Relaxed structures from a DFT study of N2H4 adsorbed on bare TiN(100)

They can include metastable forms and reference structures, such as a clean host or a free molecule. Learned potentials proposed many of the starting structures, and made any amorphous part.

A slab (H4N54Ti52), relaxed in r2SCAN+rVV10 with the first 52 atoms held:
110
Lattice="10.77 0 0 0 10.77 0 0 0 23" pbc="T T F"
N 0 0 5
Ti 2.071 0.414 5
N 4.142 0.828 5
Ti 6.213 1.243 5
N 8.285 1.657 5
Ti 10.356 2.071 5
N 1.657 2.485 5
Ti 3.728 2.9 5
N 5.799 3.314 5
Ti 7.87 3.728 5
N 9.941 4.142 5
Ti 1.243 4.557 5
N 3.314 4.971 5
Ti 5.385 5.385 5
N 7.456 5.799 5
Ti 9.527 6.213 5
N 0.828 6.628 5
Ti 2.9 7.042 5
N 4.971 7.456 5
Ti 7.042 7.87 5
N 9.113 8.285 5
Ti 0.414 8.699 5
N 2.485 9.113 5
Ti 4.557 9.527 5
N 6.628 9.941 5
Ti 8.699 10.356 5
Ti 0 0 7.112
N 2.071 0.414 7.112
Ti 4.142 0.828 7.112
N 6.213 1.243 7.112
Ti 8.285 1.657 7.112
N 10.356 2.071 7.112
Ti 1.657 2.485 7.112
N 3.728 2.9 7.112
Ti 5.799 3.314 7.112
N 7.87 3.728 7.112
Ti 9.941 4.142 7.112
N 1.243 4.557 7.112
Ti 3.314 4.971 7.112
N 5.385 5.385 7.112
Ti 7.456 5.799 7.112
N 9.527 6.213 7.112
Ti 0.828 6.628 7.112
N 2.9 7.042 7.112
Ti 4.971 7.456 7.112
N 7.042 7.87 7.112
Ti 9.113 8.285 7.112
N 0.414 8.699 7.112
Ti 2.485 9.113 7.112
N 4.557 9.527 7.112
Ti 6.628 9.941 7.112
N 8.699 10.356 7.112
N 0 0 9.235
Ti 2.079 0.413 9.216
N 4.146 0.826 9.242
Ti 6.216 1.229 9.232
N 8.287 1.655 9.239
Ti 10.359 2.073 9.217
N 1.658 2.486 9.237
Ti 3.729 2.897 9.22
N 5.801 3.31 9.238
Ti 7.87 3.728 9.211
N 9.94 4.147 9.238
Ti 1.242 4.559 9.22
N 3.312 4.971 9.237
Ti 5.382 5.383 9.217
N 7.454 5.801 9.239
Ti 9.524 6.227 9.232
N 0.824 6.63 9.242
Ti 2.892 7.043 9.216
N 4.97 7.456 9.235
Ti 7.05 7.881 9.226
N 9.111 8.285 9.245
Ti 0.397 8.696 9.232
N 2.485 9.113 9.242
Ti 4.573 9.53 9.232
N 6.63 9.941 9.245
Ti 8.691 10.345 9.225
Ti 0.016 0.01 11.214
Ti 4.144 0.824 11.234
Ti 8.289 1.674 11.223
Ti 1.658 2.488 11.227
Ti 5.799 3.31 11.228
Ti 9.942 4.147 11.228
Ti 3.313 4.968 11.227
Ti 7.452 5.782 11.223
Ti 0.827 6.632 11.234
Ti 4.955 7.446 11.214
Ti 2.485 9.113 11.231
N 7.025 7.843 11.331
Ti 9.099 8.277 11.298
Ti 6.641 9.948 11.298
N 8.716 10.383 11.33
N 2.076 0.418 11.383
N 6.218 1.249 11.397
N 10.362 2.076 11.384
N 3.728 2.899 11.384
N 7.87 3.728 11.385
N 1.243 4.557 11.384
N 5.379 5.38 11.384
N 9.523 6.207 11.397
N 2.894 7.038 11.383
N 0.415 8.708 11.405
N 4.556 9.518 11.405
H 9.129 9.733 13.547
H 6.615 8.498 13.561
N 8.559 8.892 13.585
N 7.183 9.34 13.587
H 8.777 8.38 14.437
H 6.971 9.86 14.437

A slab (H4N54Ti52), relaxed in r2SCAN+rVV10 with the first 52 atoms held:
110
Lattice="10.77 0 0 0 10.77 0 0 0 23" pbc="T T F"
N 0 0 5
Ti 2.071 0.414 5
N 4.142 0.828 5
Ti 6.213 1.243 5
N 8.285 1.657 5
Ti 10.356 2.071 5
N 1.657 2.485 5
Ti 3.728 2.9 5
N 5.799 3.314 5
Ti 7.87 3.728 5
N 9.941 4.142 5
Ti 1.243 4.557 5
N 3.314 4.971 5
Ti 5.385 5.385 5
N 7.456 5.799 5
Ti 9.527 6.213 5
N 0.828 6.628 5
Ti 2.9 7.042 5
N 4.971 7.456 5
Ti 7.042 7.87 5
N 9.113 8.285 5
Ti 0.414 8.699 5
N 2.485 9.113 5
Ti 4.557 9.527 5
N 6.628 9.941 5
Ti 8.699 10.356 5
Ti 0 0 7.112
N 2.071 0.414 7.112
Ti 4.142 0.828 7.112
N 6.213 1.243 7.112
Ti 8.285 1.657 7.112
N 10.356 2.071 7.112
Ti 1.657 2.485 7.112
N 3.728 2.9 7.112
Ti 5.799 3.314 7.112
N 7.87 3.728 7.112
Ti 9.941 4.142 7.112
N 1.243 4.557 7.112
Ti 3.314 4.971 7.112
N 5.385 5.385 7.112
Ti 7.456 5.799 7.112
N 9.527 6.213 7.112
Ti 0.828 6.628 7.112
N 2.9 7.042 7.112
Ti 4.971 7.456 7.112
N 7.042 7.87 7.112
Ti 9.113 8.285 7.112
N 0.414 8.699 7.112
Ti 2.485 9.113 7.112
N 4.557 9.527 7.112
Ti 6.628 9.941 7.112
N 8.699 10.356 7.112
Ti 2.074 0.414 9.22
N 4.143 0.827 9.238
Ti 6.214 1.24 9.223
N 8.286 1.654 9.238
Ti 10.357 2.069 9.218
N 1.657 2.485 9.238
Ti 3.728 2.899 9.22
N 5.8 3.313 9.237
Ti 7.87 3.73 9.216
N 9.94 4.146 9.24
Ti 1.243 4.557 9.22
N 3.313 4.971 9.237
Ti 5.383 5.385 9.219
N 7.456 5.801 9.237
Ti 9.525 6.231 9.232
N 0.827 6.628 9.24
Ti 2.896 7.042 9.218
N 4.974 7.457 9.24
Ti 7.058 7.875 9.227
N 9.113 8.285 9.233
Ti 0.397 8.696 9.231
N 2.483 9.112 9.241
Ti 4.562 9.527 9.22
N 6.629 9.941 9.242
Ti 8.7 10.34 9.233
N 0 10.769 9.239
Ti 0.011 0.006 11.225
Ti 4.141 0.827 11.229
Ti 8.284 1.669 11.223
Ti 1.657 2.488 11.228
Ti 5.798 3.311 11.228
Ti 9.941 4.141 11.229
Ti 3.316 4.971 11.228
Ti 7.449 5.79 11.222
Ti 0.834 6.625 11.228
Ti 4.968 7.455 11.227
Ti 2.491 9.112 11.228
Ti 6.619 9.938 11.24
Ti 9.108 8.281 11.308
N 2.073 0.416 11.384
N 6.213 1.244 11.386
N 10.357 2.073 11.386
N 3.728 2.9 11.384
N 7.869 3.727 11.384
N 1.244 4.556 11.383
N 5.383 5.382 11.383
N 9.528 6.204 11.394
N 2.9 7.04 11.384
N 7.029 7.862 11.368
N 0.425 8.703 11.389
N 4.555 9.526 11.384
N 8.699 10.371 11.378
N 9.033 8.316 13.593
H 8.527 10.218 13.555
H 8.571 7.459 13.874
H 9.997 8.283 13.923
N 8.298 9.42 14.144
H 8.599 9.609 15.096

A slab (H4N54Ti52), relaxed in rev-vdW-DF2 with the first 52 atoms held:
110
Lattice="10.7851 0 0 0 10.7851 0 0 0 23.0322" pbc="T T F"
N 0 0 5.007
Ti 2.074 0.415 5.007
N 4.148 0.829 5.007
Ti 6.222 1.245 5.007
N 8.297 1.659 5.007
Ti 10.37 2.074 5.007
N 1.659 2.489 5.007
Ti 3.733 2.904 5.007
N 5.807 3.319 5.007
Ti 7.881 3.733 5.007
N 9.955 4.148 5.007
Ti 1.245 4.563 5.007
N 3.319 4.978 5.007
Ti 5.393 5.393 5.007
N 7.466 5.807 5.007
Ti 9.54 6.222 5.007
N 0.829 6.637 5.007
Ti 2.904 7.052 5.007
N 4.978 7.466 5.007
Ti 7.052 7.881 5.007
N 9.126 8.297 5.007
Ti 0.415 8.711 5.007
N 2.489 9.126 5.007
Ti 4.563 9.54 5.007
N 6.637 9.955 5.007
Ti 8.711 10.37 5.007
Ti 0 0 7.122
N 2.074 0.415 7.122
Ti 4.148 0.829 7.122
N 6.222 1.245 7.122
Ti 8.297 1.659 7.122
N 10.37 2.074 7.122
Ti 1.659 2.489 7.122
N 3.733 2.904 7.122
Ti 5.807 3.319 7.122
N 7.881 3.733 7.122
Ti 9.955 4.148 7.122
N 1.245 4.563 7.122
Ti 3.319 4.978 7.122
N 5.393 5.393 7.122
Ti 7.466 5.807 7.122
N 9.54 6.222 7.122
Ti 0.829 6.637 7.122
N 2.904 7.052 7.122
Ti 4.978 7.466 7.122
N 7.052 7.881 7.122
Ti 9.126 8.297 7.122
N 0.415 8.711 7.122
Ti 2.489 9.126 7.122
N 4.563 9.54 7.122
Ti 6.637 9.955 7.122
N 8.711 10.37 7.122
N 0.001 0 9.248
Ti 2.082 0.414 9.226
Ti 6.225 1.23 9.241
Ti 10.373 2.076 9.226
N 1.661 2.489 9.25
Ti 3.735 2.901 9.23
Ti 7.881 3.733 9.221
Ti 1.243 4.565 9.229
N 3.317 4.977 9.25
Ti 5.389 5.39 9.226
Ti 9.538 6.236 9.241
Ti 2.896 7.053 9.226
N 4.977 7.466 9.248
Ti 7.06 7.892 9.236
Ti 0.398 8.708 9.241
Ti 4.58 9.543 9.241
Ti 8.703 10.359 9.236
N 4.152 0.827 9.255
N 8.298 1.657 9.252
N 5.809 3.314 9.251
N 9.954 4.152 9.251
N 7.465 5.809 9.252
N 0.825 6.639 9.255
N 9.123 8.297 9.257
N 2.489 9.126 9.256
N 6.639 9.954 9.257
Ti 0.016 0.011 11.23
Ti 4.149 0.826 11.249
Ti 8.301 1.676 11.238
Ti 1.66 2.492 11.242
Ti 5.807 3.314 11.243
Ti 9.956 4.152 11.243
Ti 3.318 4.975 11.242
Ti 7.462 5.791 11.238
Ti 0.828 6.641 11.249
Ti 4.961 7.456 11.23
Ti 2.489 9.126 11.246
N 7.035 7.854 11.345
Ti 9.113 8.289 11.312
Ti 6.65 9.963 11.312
N 8.728 10.397 11.345
N 2.079 0.418 11.397
N 6.227 1.25 11.411
N 10.376 2.079 11.397
N 3.733 2.903 11.398
N 7.881 3.733 11.399
N 1.244 4.563 11.398
N 5.386 5.387 11.397
N 9.536 6.216 11.411
N 2.898 7.048 11.397
N 0.415 8.72 11.418
N 4.562 9.532 11.418
H 6.615 8.499 13.577
N 8.572 8.9 13.599
N 7.191 9.349 13.599
H 9.148 9.749 13.58
H 8.789 8.368 14.451
H 6.973 9.88 14.452

A slab (H4N54Ti52), relaxed in vdW-DF2 with the first 52 atoms held:
110
Lattice="11.0371 0 0 0 11.0371 0 0 0 23.5704" pbc="T T F"
N 0 0 5.124
Ti 2.122 0.424 5.124
N 4.245 0.849 5.124
Ti 6.367 1.274 5.124
N 8.491 1.698 5.124
Ti 10.613 2.122 5.124
N 1.698 2.547 5.124
Ti 3.821 2.972 5.124
N 5.943 3.396 5.124
Ti 8.065 3.821 5.124
N 10.188 4.245 5.124
Ti 1.274 4.67 5.124
N 3.396 5.094 5.124
Ti 5.519 5.519 5.124
N 7.641 5.943 5.124
Ti 9.763 6.367 5.124
N 0.849 6.792 5.124
Ti 2.972 7.217 5.124
N 5.094 7.641 5.124
Ti 7.217 8.065 5.124
N 9.339 8.491 5.124
Ti 0.424 8.915 5.124
N 2.547 9.339 5.124
Ti 4.67 9.763 5.124
N 6.792 10.188 5.124
Ti 8.915 10.613 5.124
Ti 0 0 7.288
N 2.122 0.424 7.288
Ti 4.245 0.849 7.288
N 6.367 1.274 7.288
Ti 8.491 1.698 7.288
N 10.613 2.122 7.288
Ti 1.698 2.547 7.288
N 3.821 2.972 7.288
Ti 5.943 3.396 7.288
N 8.065 3.821 7.288
Ti 10.188 4.245 7.288
N 1.274 4.67 7.288
Ti 3.396 5.094 7.288
N 5.519 5.519 7.288
Ti 7.641 5.943 7.288
N 9.763 6.367 7.288
Ti 0.849 6.792 7.288
N 2.972 7.217 7.288
Ti 5.094 7.641 7.288
N 7.217 8.065 7.288
Ti 9.339 8.491 7.288
N 0.424 8.915 7.288
Ti 2.547 9.339 7.288
N 4.67 9.763 7.288
Ti 6.792 10.188 7.288
N 8.915 10.613 7.288
Ti 2.132 0.423 9.443
Ti 10.617 2.124 9.443
Ti 3.822 2.969 9.447
Ti 8.066 3.82 9.436
Ti 1.273 4.672 9.447
Ti 5.515 5.517 9.443
Ti 2.963 7.218 9.443
N 0.001 0 9.476
N 4.25 0.846 9.483
Ti 6.371 1.256 9.461
N 8.492 1.697 9.479
N 1.7 2.547 9.477
N 5.945 3.391 9.479
N 10.187 4.25 9.479
N 3.395 5.094 9.477
N 7.639 5.944 9.479
Ti 9.761 6.385 9.461
N 0.845 6.795 9.482
N 5.093 7.641 9.476
Ti 7.228 8.08 9.461
N 9.337 8.49 9.482
Ti 0.403 8.911 9.46
N 2.547 9.339 9.484
Ti 4.692 9.767 9.46
N 6.795 10.187 9.483
Ti 8.904 10.598 9.461
Ti 0.017 0.011 11.501
Ti 4.244 0.844 11.52
Ti 8.497 1.717 11.508
Ti 1.698 2.551 11.512
Ti 5.942 3.389 11.513
Ti 10.189 4.252 11.513
Ti 3.397 5.09 11.512
Ti 7.634 5.923 11.508
Ti 0.852 6.796 11.52
Ti 5.077 7.63 11.501
Ti 2.547 9.339 11.517
N 7.199 8.036 11.601
Ti 9.329 8.478 11.589
Ti 6.805 10.198 11.589
N 8.933 10.642 11.601
N 2.127 0.428 11.652
N 6.372 1.279 11.668
N 10.619 2.128 11.651
N 3.821 2.972 11.653
N 8.066 3.82 11.654
N 1.274 4.669 11.653
N 5.512 5.513 11.651
N 9.76 6.361 11.668
N 2.968 7.213 11.652
N 0.427 8.923 11.673
N 4.668 9.755 11.674
N 8.789 9.092 13.942
H 6.811 8.71 13.974
N 7.377 9.559 13.955
H 9.356 9.94 13.977
H 8.986 8.543 14.782
H 7.19 10.085 14.813

A slab (H4N54Ti52), relaxed in RPBE with the first 52 atoms held:
110
Lattice="10.896 0 0 0 10.896 0 0 0 23.2691" pbc="T T F"
N 0 0 5.058
Ti 2.095 0.419 5.058
N 4.191 0.838 5.058
Ti 6.286 1.258 5.058
N 8.382 1.676 5.058
Ti 10.477 2.095 5.058
N 1.676 2.514 5.058
Ti 3.772 2.934 5.058
N 5.867 3.353 5.058
Ti 7.962 3.772 5.058
N 10.057 4.191 5.058
Ti 1.258 4.61 5.058
N 3.353 5.029 5.058
Ti 5.448 5.448 5.058
N 7.543 5.867 5.058
Ti 9.639 6.286 5.058
N 0.838 6.706 5.058
Ti 2.934 7.124 5.058
N 5.029 7.543 5.058
Ti 7.124 7.962 5.058
N 9.22 8.382 5.058
Ti 0.419 8.801 5.058
N 2.514 9.22 5.058
Ti 4.61 9.639 5.058
N 6.706 10.057 5.058
Ti 8.801 10.477 5.058
Ti 0 0 7.195
N 2.095 0.419 7.195
Ti 4.191 0.838 7.195
N 6.286 1.258 7.195
Ti 8.382 1.676 7.195
N 10.477 2.095 7.195
Ti 1.676 2.514 7.195
N 3.772 2.934 7.195
Ti 5.867 3.353 7.195
N 7.962 3.772 7.195
Ti 10.057 4.191 7.195
N 1.258 4.61 7.195
Ti 3.353 5.029 7.195
N 5.448 5.448 7.195
Ti 7.543 5.867 7.195
N 9.639 6.286 7.195
Ti 0.838 6.706 7.195
N 2.934 7.124 7.195
Ti 5.029 7.543 7.195
N 7.124 7.962 7.195
Ti 9.22 8.382 7.195
N 0.419 8.801 7.195
Ti 2.514 9.22 7.195
N 4.61 9.639 7.195
Ti 6.706 10.057 7.195
N 8.801 10.477 7.195
Ti 2.098 0.418 9.325
N 4.192 0.838 9.345
Ti 6.289 1.239 9.34
N 8.381 1.675 9.345
Ti 10.477 2.095 9.328
N 1.676 2.514 9.342
Ti 3.772 2.935 9.327
N 5.868 3.349 9.345
Ti 7.962 3.769 9.325
N 10.057 4.191 9.343
Ti 1.257 4.611 9.327
N 3.353 5.029 9.343
Ti 5.447 5.451 9.325
N 7.542 5.87 9.344
Ti 9.638 6.287 9.328
N 0.838 6.706 9.343
Ti 2.932 7.124 9.326
N 5.029 7.545 9.344
Ti 7.122 7.981 9.338
N 9.218 8.382 9.347
Ti 0.415 8.8 9.326
N 2.518 9.22 9.345
Ti 4.63 9.642 9.342
Ti 8.782 10.473 9.344
N 10.893 10.895 9.344
N 6.706 10.058 9.35
Ti 0.009 0 11.345
Ti 4.18 0.845 11.346
Ti 8.385 1.689 11.347
Ti 1.672 2.516 11.348
Ti 5.866 3.358 11.347
Ti 10.057 4.195 11.348
Ti 3.351 5.026 11.348
Ti 7.542 5.865 11.347
Ti 0.841 6.706 11.349
Ti 5.023 7.532 11.345
Ti 2.513 9.219 11.348
Ti 9.225 8.371 11.354
Ti 6.705 10.049 11.446
N 2.095 0.421 11.524
N 6.282 1.273 11.523
N 10.478 2.098 11.524
N 3.769 2.935 11.523
N 7.963 3.773 11.524
N 1.257 4.61 11.522
N 5.445 5.447 11.523
N 9.64 6.284 11.52
N 2.931 7.122 11.522
N 7.125 7.947 11.512
N 0.421 8.799 11.523
N 4.597 9.634 11.529
N 8.816 10.482 11.53
N 6.666 10.102 13.839
H 8.634 10.36 13.925
H 6.218 0.104 14.046
H 6.042 9.364 14.169
N 7.929 9.949 14.544
H 7.915 10.497 15.409
